Relaxed structures from a DFT study of Cl2 adsorbed on bare W(110)

They can include metastable forms and reference structures, such as a clean host or a free molecule. Learned potentials proposed many of the starting structures, and made any amorphous part.

A slab (Cl2W64), relaxed in r2SCAN+rVV10 with the first 32 atoms held:
66
Lattice="10.9511 0 0 -3.6504 10.3248 0 0 0 24" pbc="T T F"
W 0.913 1.291 5
W 3.65 1.291 5
W 6.388 1.291 5
W 9.126 1.291 5
W 0 3.872 5
W 2.738 3.872 5
W 5.476 3.872 5
W 8.213 3.872 5
W -0.913 6.453 5
W 1.825 6.453 5
W 4.563 6.453 5
W 7.301 6.453 5
W -1.825 9.034 5
W 0.913 9.034 5
W 3.65 9.034 5
W 6.388 9.034 5
W 0 0 7.235
W 2.738 0 7.235
W 5.476 0 7.235
W 8.213 0 7.235
W -0.913 2.581 7.235
W 1.825 2.581 7.235
W 4.563 2.581 7.235
W 7.301 2.581 7.235
W -1.825 5.162 7.235
W 0.913 5.162 7.235
W 3.65 5.162 7.235
W 6.388 5.162 7.235
W -2.738 7.744 7.235
W 0 7.744 7.235
W 2.738 7.744 7.235
W 5.476 7.744 7.235
W 0.913 1.29 9.482
W 3.653 1.291 9.471
W 6.388 1.29 9.474
W 9.124 1.29 9.471
W -0.011 3.869 9.466
W 2.733 3.875 9.487
W 5.473 3.862 9.464
W 8.206 3.874 9.479
W -0.912 6.453 9.482
W 1.829 6.454 9.488
W 4.563 6.453 9.496
W 7.297 6.452 9.488
W -1.813 9.037 9.466
W 0.92 9.032 9.479
W 3.653 9.044 9.464
W 6.394 9.031 9.487
W 8.214 0 11.633
W 10.943 0.019 11.631
W -0.909 2.584 11.639
W 1.834 2.562 11.631
W 4.563 2.58 11.633
W 7.304 2.595 11.633
W -1.762 5.136 11.636
W -0.062 7.769 11.636
W -0.916 10.322 11.639
W 1.823 10.311 11.633
W 3.696 5.111 11.651
W 6.395 5.14 11.678
W 0.89 5.163 11.679
W -2.715 7.743 11.679
W 2.731 7.765 11.678
W 5.431 7.795 11.651
Cl 2.403 6.04 13.559
Cl 6.722 6.865 13.559

A slab (Cl2W64), relaxed in r2SCAN+rVV10 with the first 32 atoms held:
66
Lattice="10.9511 0 0 -3.6504 10.3248 0 0 0 24" pbc="T T F"
W 0.91 1.29 5
W 3.65 1.29 5
W 6.39 1.29 5
W 9.13 1.29 5
W 0 3.87 5
W 2.74 3.87 5
W 5.48 3.87 5
W 8.21 3.87 5
W -0.91 6.45 5
W 1.82 6.45 5
W 4.56 6.45 5
W 7.3 6.45 5
W -1.82 9.03 5
W 0.91 9.03 5
W 3.65 9.03 5
W 6.39 9.03 5
W 0 0 7.24
W 2.74 0 7.24
W 5.48 0 7.24
W 8.21 0 7.24
W -0.91 2.58 7.24
W 1.82 2.58 7.24
W 4.56 2.58 7.24
W 7.3 2.58 7.24
W -1.82 5.16 7.24
W 0.91 5.16 7.24
W 3.65 5.16 7.24
W 6.39 5.16 7.24
W 0 7.74 7.24
W 2.74 7.74 7.24
W 5.48 7.74 7.24
W 8.211 7.74 7.24
W 0.914 1.292 9.473
W 3.654 1.292 9.48
W 6.386 1.303 9.473
W 9.125 1.29 9.486
W -0.005 3.874 9.494
W 2.736 3.876 9.474
W 5.472 3.874 9.479
W 8.201 3.869 9.472
W -0.919 6.45 9.497
W 7.301 6.447 9.482
W 1.814 6.46 9.51
W 4.558 6.452 9.474
W -1.822 9.031 9.487
W 0.912 9.04 9.496
W 3.646 9.036 9.492
W 6.387 9.031 9.472
W 2.68 0.026 11.641
W 8.218 0.012 11.63
W 10.947 0.004 11.649
W 1.811 2.585 11.646
W 4.551 2.569 11.636
W 7.293 2.586 11.634
W 10.03 2.571 11.632
W 3.643 5.167 11.648
W 6.395 5.175 11.637
W 5.466 7.755 11.645
W 8.169 7.791 11.64
W 5.457 0.031 11.669
W 0.967 5.11 11.665
W 9.09 5.17 11.67
W 2.804 7.709 11.666
W -0.056 7.784 11.733
Cl -0.38 5.955 13.573
Cl 1.554 8.69 13.57

A slab (Cl2W64), relaxed in rev-vdW-DF2 with the first 32 atoms held:
66
Lattice="10.9873 0 0 -3.6624 10.3589 0 0 0 24.0792" pbc="T T F"
W 0.916 1.295 5.016
W 3.662 1.295 5.016
W 6.409 1.295 5.016
W 9.156 1.295 5.016
W 0 3.885 5.016
W 2.747 3.885 5.016
W 5.494 3.885 5.016
W 8.24 3.885 5.016
W -0.916 6.474 5.016
W 1.831 6.474 5.016
W 4.578 6.474 5.016
W 7.325 6.474 5.016
W -1.831 9.064 5.016
W 0.916 9.064 5.016
W 3.662 9.064 5.016
W 6.409 9.064 5.016
W 0 0 7.259
W 2.747 0 7.259
W 5.494 0 7.259
W 8.24 0 7.259
W -0.916 2.59 7.259
W 1.831 2.59 7.259
W 4.578 2.59 7.259
W 7.325 2.59 7.259
W -1.831 5.179 7.259
W 0.916 5.179 7.259
W 3.662 5.179 7.259
W 6.409 5.179 7.259
W -2.747 7.77 7.259
W 0 7.77 7.259
W 2.747 7.77 7.259
W 5.494 7.77 7.259
W 0.916 1.295 9.508
W 3.665 1.295 9.5
W 6.41 1.295 9.501
W 9.154 1.294 9.5
W -0.011 3.882 9.493
W 2.742 3.888 9.514
W 5.492 3.875 9.492
W 8.233 3.887 9.505
W -0.915 6.474 9.507
W 1.835 6.475 9.513
W 4.578 6.474 9.522
W 7.322 6.473 9.513
W -1.819 9.066 9.493
W 0.924 9.062 9.505
W 3.665 9.073 9.492
W 6.415 9.06 9.514
W -0.004 0.019 11.663
W 2.745 -0.001 11.672
W 8.243 0.004 11.667
W -0.913 2.59 11.672
W 1.835 2.57 11.663
W 4.577 2.585 11.667
W 7.327 2.605 11.666
W 3.716 5.122 11.68
W -1.767 5.152 11.666
W 0.893 5.184 11.709
W 6.422 5.159 11.707
W -2.724 7.764 11.709
W -0.064 7.796 11.666
W 2.735 7.789 11.707
W 5.441 7.826 11.679
W 1.829 10.343 11.666
Cl 2.426 6.049 13.6
Cl 6.73 6.899 13.6

A slab (Cl2W64), relaxed in vdW-DF2 with the first 32 atoms held:
66
Lattice="11.2424 0 0 -3.7475 10.5994 0 0 0 24.6384" pbc="T T F"
W 0.937 1.325 5.133
W 3.747 1.325 5.133
W 6.558 1.325 5.133
W 9.369 1.325 5.133
W 0 3.975 5.133
W 2.811 3.975 5.133
W 5.622 3.975 5.133
W 8.431 3.975 5.133
W -0.937 6.625 5.133
W 1.873 6.625 5.133
W 4.684 6.625 5.133
W 7.495 6.625 5.133
W -1.874 9.274 5.133
W 0.937 9.274 5.133
W 3.747 9.274 5.133
W 6.558 9.274 5.133
W 0 0 7.427
W 2.811 0 7.427
W 5.622 0 7.427
W 8.431 0 7.427
W -0.937 2.65 7.427
W 1.873 2.65 7.427
W 4.684 2.65 7.427
W 7.495 2.65 7.427
W -1.874 5.299 7.427
W 0.937 5.299 7.427
W 3.747 5.299 7.427
W 6.558 5.299 7.427
W -2.811 7.95 7.427
W 0 7.95 7.427
W 2.811 7.95 7.427
W 5.622 7.95 7.427
W 0.937 1.325 9.733
W 3.75 1.325 9.723
W 6.558 1.325 9.724
W 9.367 1.324 9.724
W -0.01 3.974 9.72
W 2.808 3.978 9.74
W 5.621 3.967 9.717
W 8.424 3.976 9.727
W -0.937 6.625 9.729
W 1.878 6.625 9.742
W 4.685 6.625 9.75
W 7.491 6.624 9.742
W -1.863 9.275 9.72
W 0.945 9.273 9.727
W 3.748 9.282 9.717
W 6.561 9.271 9.74
W 0 0.026 11.937
W 2.812 0.003 11.949
W 8.439 0.008 11.943
W 1.874 2.623 11.937
W 4.678 2.641 11.943
W 10.304 2.647 11.949
W 7.493 2.668 11.94
W -1.808 5.271 11.937
W -0.065 7.978 11.937
W 1.877 10.581 11.94
W 3.808 5.227 11.954
W 0.902 5.301 11.983
W 6.573 5.269 11.98
W -2.775 7.948 11.983
W 2.796 7.98 11.98
W 5.561 8.022 11.953
Cl 2.529 6.158 13.981
Cl 6.84 7.091 13.981

A slab (Cl2W64), relaxed in RPBE with the first 32 atoms held:
66
Lattice="11.0749 0 0 -3.6916 10.4415 0 0 0 24.2712" pbc="T T F"
W 0.923 1.306 5.057
W 3.691 1.306 5.057
W 6.46 1.306 5.057
W 9.229 1.306 5.057
W 0 3.916 5.057
W 2.769 3.916 5.057
W 5.538 3.916 5.057
W 8.306 3.916 5.057
W -0.923 6.526 5.057
W 1.846 6.526 5.057
W 4.615 6.526 5.057
W 7.383 6.526 5.057
W -1.846 9.136 5.057
W 0.923 9.136 5.057
W 3.691 9.136 5.057
W 6.46 9.136 5.057
W 0 0 7.317
W 2.769 0 7.317
W 5.538 0 7.317
W 8.306 0 7.317
W -0.923 2.61 7.317
W 1.846 2.61 7.317
W 4.615 2.61 7.317
W 7.384 2.61 7.317
W -1.846 5.22 7.317
W 0.923 5.22 7.317
W 3.691 5.22 7.317
W 6.46 5.22 7.317
W -2.769 7.831 7.317
W 0 7.831 7.317
W 2.769 7.831 7.317
W 5.538 7.831 7.317
W 0.923 1.305 9.587
W 3.694 1.306 9.578
W 6.461 1.305 9.58
W 9.227 1.304 9.578
W -0.01 3.913 9.573
W 2.764 3.919 9.593
W 5.535 3.907 9.572
W 8.299 3.918 9.584
W -0.923 6.526 9.586
W 1.85 6.527 9.594
W 4.615 6.526 9.603
W 7.38 6.525 9.594
W -1.835 9.138 9.573
W 0.931 9.134 9.584
W 3.695 9.144 9.572
W 6.466 9.132 9.593
W -0.004 0.021 11.755
W 8.309 0.002 11.758
W -0.92 2.611 11.764
W 1.851 2.589 11.755
W 4.612 2.607 11.758
W 7.386 2.627 11.758
W -1.782 5.195 11.757
W 0.899 5.224 11.803
W 3.739 5.165 11.777
W 6.472 5.2 11.801
W -2.745 7.827 11.803
W -0.063 7.856 11.757
W 2.758 7.851 11.801
W 5.491 7.886 11.777
W -0.925 10.44 11.764
W 1.844 10.425 11.758
Cl 2.451 6.085 13.733
Cl 6.778 6.966 13.733
